Relaxed structures: Y2Cu2Te

In Y2Cu2Te, every Cu atom was replaced by Co, Ag or Au. Each began in the structure of Y2Cu2Te, and the atoms and the lattice relaxed within its symmetry.

Y2Cu2Te (P-6m2), relaxed in PBEsol (our DFT code):
{"group": "P-6m2", "cell": {"a": 4.082, "c": 7.746}, "sites": [["Cu", "1a", 0, 0, 0], ["Cu", "1c", "1/3", "2/3", 0], ["Te", "1b", 0, 0, 0.5], ["Y", "2i", "2/3", "1/3", 0.2346]]}

Y2Cu2Te (P-6m2), relaxed in HSE06 (our DFT code):
{"group": "P-6m2", "cell": {"a": 4.16, "c": 7.809}, "sites": [["Cu", "1a", 0, 0, 0], ["Cu", "1c", "1/3", "2/3", 0], ["Te", "1b", 0, 0, 0.5], ["Y", "2i", "2/3", "1/3", 0.2356]]}

Y2Co2Te (P-6m2), spin-polarized, relaxed in LDA (GPAW):
{"group": "P-6m2", "cell": {"a": 3.879, "c": 7.821}, "sites": [["Co", "1a", 0, 0, 0], ["Co", "1c", "1/3", "2/3", 0], ["Te", "1b", 0, 0, 0.5], ["Y", "2i", "2/3", "1/3", 0.2288]]}

Y2Co2Te (P-6m2), spin-polarized, relaxed in r2SCAN (our DFT code) (doubtful):
{"group": "P-6m2", "cell": {"a": 3.986, "c": 8.14}, "sites": [["Co", "1a", 0, 0, 0], ["Co", "1c", "1/3", "2/3", 0], ["Te", "1b", 0, 0, 0.5], ["Y", "2i", "2/3", "1/3", 0.2341]]}

Y2Co2Te (P-6m2), spin-polarized, relaxed in HSE06 (our DFT code) (doubtful):
{"group": "P-6m2", "cell": {"a": 4.039, "c": 8.038}, "sites": [["Co", "1a", 0, 0, 0], ["Co", "1c", "1/3", "2/3", 0], ["Te", "1b", 0, 0, 0.5], ["Y", "2i", "2/3", "1/3", 0.2341]]}

Y2Co2Te (P-6m2), spin-polarized, relaxed in HSEsol (our DFT code) (doubtful):
{"group": "P-6m2", "cell": {"a": 3.956, "c": 8.085}, "sites": [["Co", "1a", 0, 0, 0], ["Co", "1c", "1/3", "2/3", 0], ["Te", "1b", 0, 0, 0.5], ["Y", "2i", "2/3", "1/3", 0.2362]]}

Y2Ag2Te (P-6m2), relaxed in LDA (GPAW):
{"group": "P-6m2", "cell": {"a": 4.437, "c": 7.237}, "sites": [["Ag", "1a", 0, 0, 0], ["Ag", "1c", "1/3", "2/3", 0], ["Te", "1b", 0, 0, 0.5], ["Y", "2i", "2/3", "1/3", 0.2429]]}

Y2Ag2Te (P-6m2), relaxed in r2SCAN (our DFT code):
{"group": "P-6m2", "cell": {"a": 4.509, "c": 7.543}, "sites": [["Ag", "1a", 0, 0, 0], ["Ag", "1c", "1/3", "2/3", 0], ["Te", "1b", 0, 0, 0.5], ["Y", "2i", "2/3", "1/3", 0.2417]]}

Y2Ag2Te (P-6m2), relaxed in HSE06 (our DFT code):
{"group": "P-6m2", "cell": {"a": 4.524, "c": 7.522}, "sites": [["Ag", "1a", 0, 0, 0], ["Ag", "1c", "1/3", "2/3", 0], ["Te", "1b", 0, 0, 0.5], ["Y", "2i", "2/3", "1/3", 0.2449]]}

Y2Ag2Te (P-6m2), relaxed in HSEsol (our DFT code):
{"group": "P-6m2", "cell": {"a": 4.471, "c": 7.448}, "sites": [["Ag", "1a", 0, 0, 0], ["Ag", "1c", "1/3", "2/3", 0], ["Te", "1b", 0, 0, 0.5], ["Y", "2i", "2/3", "1/3", 0.2449]]}

Y2Au2Te (P-6m2), relaxed in LDA (GPAW):
{"group": "P-6m2", "cell": {"a": 4.546, "c": 7.002}, "sites": [["Au", "1a", 0, 0, 0], ["Au", "1c", "1/3", "2/3", 0], ["Te", "1b", 0, 0, 0.5], ["Y", "2i", "2/3", "1/3", 0.231]]}

Y2Au2Te (P-6m2), relaxed in r2SCAN (our DFT code):
{"group": "P-6m2", "cell": {"a": 4.59, "c": 7.324}, "sites": [["Au", "1a", 0, 0, 0], ["Au", "1c", "1/3", "2/3", 0], ["Te", "1b", 0, 0, 0.5], ["Y", "2i", "2/3", "1/3", 0.2267]]}

Y2Au2Te (P-6m2), relaxed in HSE06 (our DFT code):
{"group": "P-6m2", "cell": {"a": 4.599, "c": 7.294}, "sites": [["Au", "1a", 0, 0, 0], ["Au", "1c", "1/3", "2/3", 0], ["Te", "1b", 0, 0, 0.5], ["Y", "2i", "2/3", "1/3", 0.2265]]}

Y2Au2Te (P-6m2), relaxed in HSEsol (our DFT code):
{"group": "P-6m2", "cell": {"a": 4.561, "c": 7.19}, "sites": [["Au", "1a", 0, 0, 0], ["Au", "1c", "1/3", "2/3", 0], ["Te", "1b", 0, 0, 0.5], ["Y", "2i", "2/3", "1/3", 0.2273]]}

Y2Ag2Te (P-6m2), held on the lattice of Y2Cu2Te, relaxed in PBEsol (our DFT code):
{"group": "P-6m2", "cell": {"a": 4.082, "c": 7.746}, "sites": [["Ag", "1a", 0, 0, 0], ["Ag", "1c", "1/3", "2/3", 0], ["Te", "1b", 0, 0, 0.5], ["Y", "2i", "2/3", "1/3", 0.2509]]}

Y2Ag2Te (P-6m2), held on the lattice of Y2Cu2Te, relaxed in LDA (GPAW):
{"group": "P-6m2", "cell": {"a": 4.038, "c": 7.642}, "sites": [["Ag", "1a", 0, 0, 0], ["Ag", "1c", "1/3", "2/3", 0], ["Te", "1b", 0, 0, 0.5], ["Y", "2i", "2/3", "1/3", 0.2507]]}

Y2Ag2Te (P-6m2), held on the lattice of Y2Cu2Te, relaxed in r2SCAN (our DFT code):
{"group": "P-6m2", "cell": {"a": 4.119, "c": 7.883}, "sites": [["Ag", "1a", 0, 0, 0], ["Ag", "1c", "1/3", "2/3", 0], ["Te", "1b", 0, 0, 0.5], ["Y", "2i", "2/3", "1/3", 0.2502]]}

Y2Ag2Te (P-6m2), held on the lattice of Y2Cu2Te, relaxed in HSE06 (our DFT code):
{"group": "P-6m2", "cell": {"a": 4.16, "c": 7.809}, "sites": [["Ag", "1a", 0, 0, 0], ["Ag", "1c", "1/3", "2/3", 0], ["Te", "1b", 0, 0, 0.5], ["Y", "2i", "2/3", "1/3", 0.2513]]}

Y2Ag2Te (P-6m2), held on the lattice of Y2Cu2Te, relaxed in HSEsol (our DFT code):
{"group": "P-6m2", "cell": {"a": 4.113, "c": 7.727}, "sites": [["Ag", "1a", 0, 0, 0], ["Ag", "1c", "1/3", "2/3", 0], ["Te", "1b", 0, 0, 0.5], ["Y", "2i", "2/3", "1/3", 0.2511]]}
